Relaxed crystal structures

Sn2MoTe5 (P-3m1), relaxed in r2SCAN+rVV10:
{"group": "P-3m1", "cell": {"a": 4.135, "c": 16.363}, "sites": [["Sn", "2d", "1/3", "2/3", 0.379], ["Mo", "1a", 0, 0, 0], ["Te", "1b", 0, 0, 0.5], ["Te", "2d", "1/3", "2/3", 0.0915], ["Te", "2d", "1/3", "2/3", 0.7247]]}

Sn2MoTe5 (P312), relaxed in r2SCAN+rVV10:
{"group": "P312", "cell": {"a": 7.196, "c": 21.72}, "sites": [["Sn", "1a", 0, 0, 0], ["Sn", "1c", "1/3", "2/3", 0], ["Sn", "6l", 0.0094, 0.3333, 0.8265], ["Mo", "1b", 0, 0, 0.5], ["Mo", "3k", 0.499, 0.501, 0.5], ["Te", "2g", 0, 0, 0.2524], ["Te", "2h", "1/3", "2/3", 0.2524], ["Te", "2i", "2/3", "1/3", 0.2479], ["Te", "2i", "2/3", "1/3", 0.4194], ["Te", "6l", 0.1664, 0.3329, 0.582], ["Te", "6l", 0.3423, 0.009, 0.0808]]}

Sn2MoTe5 (P-1), relaxed in r2SCAN+rVV10:
{"group": "P-1", "cell": {"a": 7.09, "b": 7.09, "c": 34.848, "alpha": 84.21, "beta": 84.16, "gamma": 60.53}, "sites": [["Sn", "2i", 0.0114, 0.0149, 0.4604], ["Sn", "2i", 0.0684, 0.0637, 0.2988], ["Sn", "2i", 0.1877, 0.1906, 0.9387], ["Sn", "2i", 0.2111, 0.2197, 0.8595], ["Sn", "2i", 0.2666, 0.2709, 0.6966], ["Sn", "2i", 0.4009, 0.3964, 0.301], ["Mo", "2i", 0.1415, 0.1366, 0.1027], ["Mo", "2i", 0.3428, 0.3429, 0.4998], ["Mo", "2i", 0.4581, 0.4532, 0.1021], ["Te", "2i", 0.0174, 0.4049, 0.4491], ["Te", "2i", 0.0557, 0.7189, 0.3516], ["Te", "2i", 0.0766, 0.4256, 0.2505], ["Te", "2i", 0.1696, 0.7781, 0.1533], ["Te", "2i", 0.1802, 0.8003, 0.9488], ["Te", "2i", 0.2004, 0.4287, 0.0476], ["Te", "2i", 0.219, 0.6081, 0.8467], ["Te", "2i", 0.2536, 0.9264, 0.7495], ["Te", "2i", 0.2751, 0.6329, 0.6484], ["Te", "2i", 0.3702, 0.9852, 0.5509], ["Te", "2i", 0.373, 0.0517, 0.3516], ["Te", "2i", 0.3993, 0.6383, 0.4452], ["Te", "2i", 0.4032, 0.1561, 0.1569], ["Te", "2i", 0.4265, 0.813, 0.0512], ["Te", "2i", 0.4288, 0.7414, 0.2506]]}

Sn2MoTe5 (Cm), relaxed in r2SCAN+rVV10:
{"group": "Cm", "cell": {"a": 6.971, "b": 12.233, "c": 16.817, "beta": 90.96}, "sites": [["Sn", "2a", 0, 0, 0], ["Sn", "2a", 0.3188, 0, 0.7552], ["Sn", "4b", 0, 0.3332, 0.002], ["Sn", "4b", 0.3204, 0.334, 0.7606], ["Mo", "2a", 0.5732, 0, 0.3709], ["Mo", "4b", 0.2045, 0.1368, 0.3736], ["Te", "2a", 0.3199, 0, 0.4896], ["Te", "2a", 0.3369, 0, 0.1053], ["Te", "2a", 0.6574, 0, 0.8809], ["Te", "2a", 0.9554, 0, 0.2962], ["Te", "2a", 0.9733, 0, 0.6553], ["Te", "4b", 0.0117, 0.3178, 0.2851], ["Te", "4b", 0.1612, 0.1664, 0.8808], ["Te", "4b", 0.3234, 0.3344, 0.4501], ["Te", "4b", 0.3401, 0.3348, 0.1047], ["Te", "4b", 0.4845, 0.1707, 0.6562]]}

Sn2MoTe5 (P-1), relaxed in r2SCAN+rVV10:
{"group": "P-1", "cell": {"a": 7.123, "b": 7.274, "c": 21.586, "alpha": 90.46, "beta": 85.24, "gamma": 119.36}, "sites": [["Mo", "2i", 0.2132, 0.1786, 0.0049], ["Mo", "2i", 0.7136, 0.1797, 0.0045], ["Te", "2i", 0.8851, 0.0699, 0.0946], ["Te", "2i", 0.3868, 0.0696, 0.0947], ["Te", "2i", 0.3907, 0.5644, 0.0667], ["Te", "2i", 0.8908, 0.5659, 0.0671], ["Sn", "2i", 0.3343, 0.6687, 0.5], ["Te", "2i", 0.2982, -0.0102, 0.5813], ["Te", "2i", -0.0213, 0.3136, 0.5817], ["Te", "2i", 0.6554, 0.667, 0.5815], ["Sn", "2i", 0.6048, -0.0212, 0.6735], ["Sn", "2i", -0.0514, 0.6332, 0.6749], ["Sn", "2i", 0.2952, 0.324, 0.6744], ["Te", "2i", -0.0718, -0.0292, 0.7474], ["Te", "2i", 0.2624, 0.6367, 0.7542], ["Te", "2i", 0.5925, 0.2984, 0.7545]]}

Sn2MoTe5 (P3), relaxed in r2SCAN+rVV10:
{"group": "P3", "cell": {"a": 7.221, "c": 21.642}, "sites": [["Mo", "1a", 0, 0, 0], ["Mo", "3d", 0.5046, 0.0015, 0], ["Te", "1c", "2/3", "1/3", 0.0826], ["Te", "3d", 0.1626, 0.3335, 0.0815], ["Te", "1c", "2/3", "1/3", 0.9177], ["Te", "3d", 0.1626, 0.3335, 0.9186], ["Te", "3d", 0.6867, 0.0048, 0.2445], ["Sn", "1b", "1/3", "2/3", 0.3032], ["Sn", "1c", "2/3", "1/3", 0.307], ["Te", "3d", 0.3306, -0.0002, 0.4087], ["Sn", "3d", 0.6617, 0.0001, 0.49], ["Te", "1a", 0, 0, 0.5779], ["Te", "1b", "1/3", "2/3", 0.5789], ["Te", "1c", "2/3", "1/3", 0.5786], ["Sn", "3d", 0.331, 0.0002, 0.6732], ["Te", "3d", 0.664, 0.001, 0.7503]]}

Sn2MoTe5 (P-1), relaxed in r2SCAN+rVV10:
{"group": "P-1", "cell": {"a": 7.201, "b": 7.2, "c": 42.759, "alpha": 91.23, "beta": 91.6, "gamma": 119.99}, "sites": [["Mo", "2i", 0.3591, 0.6893, 0.0822], ["Mo", "2i", 0.8575, 0.6895, 0.0822], ["Mo", "2i", 0.3589, 0.1903, 0.0822], ["Mo", "2i", 0.8588, 0.1903, 0.0823], ["Te", "2i", 0.6792, 0.3448, 0.0407], ["Te", "2i", 0.1791, 0.3447, 0.0407], ["Te", "2i", 0.6793, 0.8454, 0.0407], ["Te", "2i", 0.179, 0.8445, 0.0408], ["Te", "2i", 0.7045, 0.3683, 0.1239], ["Te", "2i", 0.2048, 0.368, 0.1239], ["Te", "2i", 0.7049, 0.869, 0.1239], ["Te", "2i", 0.2041, 0.8674, 0.1233], ["Te", "2i", 0.2448, -0.082, 0.2108], ["Te", "2i", 0.5758, 0.5823, 0.2084], ["Te", "2i", -0.0902, 0.2488, 0.2083], ["Sn", "2i", 0.5988, -0.0725, 0.2485], ["Sn", "2i", 0.2555, 0.2707, 0.2485], ["Sn", "2i", 0.9123, 0.5843, 0.2484], ["Te", "2i", -0.0524, -0.059, 0.2957], ["Te", "2i", 0.2704, 0.6185, 0.2956], ["Te", "2i", 0.5923, 0.2631, 0.2956], ["Sn", "2i", 0.6158, 0.6195, 0.3364], ["Sn", "2i", -0.0509, 0.2859, 0.3363], ["Te", "2i", 0.6183, -0.0353, 0.3778], ["Te", "2i", 0.2953, 0.2882, 0.3779], ["Te", "2i", -0.0274, 0.642, 0.3779], ["Sn", "2i", 0.9677, -0.0218, 0.4244], ["Sn", "2i", 0.3094, 0.636, 0.4245], ["Sn", "2i", 0.6518, 0.3207, 0.4245], ["Te", "2i", 0.3219, -0.0112, 0.4628], ["Te", "2i", 0.6554, 0.6573, 0.4645], ["Te", "2i", -0.012, 0.3222, 0.4645]]}

Sn2MoTe5 (P3), relaxed in r2SCAN+rVV10:
{"group": "P3", "cell": {"a": 7.198, "c": 42.784}, "sites": [["Mo", "1b", "1/3", "2/3", 0.0826], ["Mo", "3d", 0.8316, 0.6661, 0.0827], ["Te", "1c", "2/3", "1/3", 0.0411], ["Te", "3d", 0.1678, 0.3332, 0.0412], ["Te", "1c", "2/3", "1/3", 0.1243], ["Te", "3d", 0.1689, 0.3333, 0.124], ["Mo", "1c", "2/3", "1/3", 0.9185], ["Mo", "3d", 0.1686, 0.334, 0.9184], ["Te", "1b", "1/3", "2/3", 0.9599], ["Te", "3d", 0.8321, 0.6668, 0.9599], ["Te", "1b", "1/3", "2/3", 0.8767], ["Te", "3d", 0.831, 0.6667, 0.8771], ["Te", "3d", 0.3347, 0.0014, 0.2097], ["Sn", "3d", 0.6667, 0, 0.2493], ["Te", "1a", 0, 0, 0.2961], ["Te", "1b", "1/3", "2/3", 0.2961], ["Te", "1c", "2/3", "1/3", 0.2962], ["Sn", "3d", 0.3329, 0, 0.3429], ["Te", "3d", 0.6664, 0.0001, 0.3824], ["Te", "1a", 0, 0, 0.4537], ["Te", "1b", "1/3", "2/3", 0.4543], ["Te", "1c", "2/3", "1/3", 0.4543], ["Sn", "3d", 0.3261, 0, 0.4941], ["Te", "3d", 0.6577, 0, 0.5378], ["Sn", "1a", 0, 0, 0.576], ["Te", "3d", 0.3414, 0.0001, 0.6168], ["Sn", "3d", 0.6729, -0.0001, 0.659], ["Te", "1a", 0, 0, 0.7031], ["Te", "1b", "1/3", "2/3", 0.7031], ["Te", "1c", "2/3", "1/3", 0.7031], ["Sn", "3d", 0.3361, 0.0001, 0.7527], ["Te", "3d", 0.6668, -0.0013, 0.7919]]}
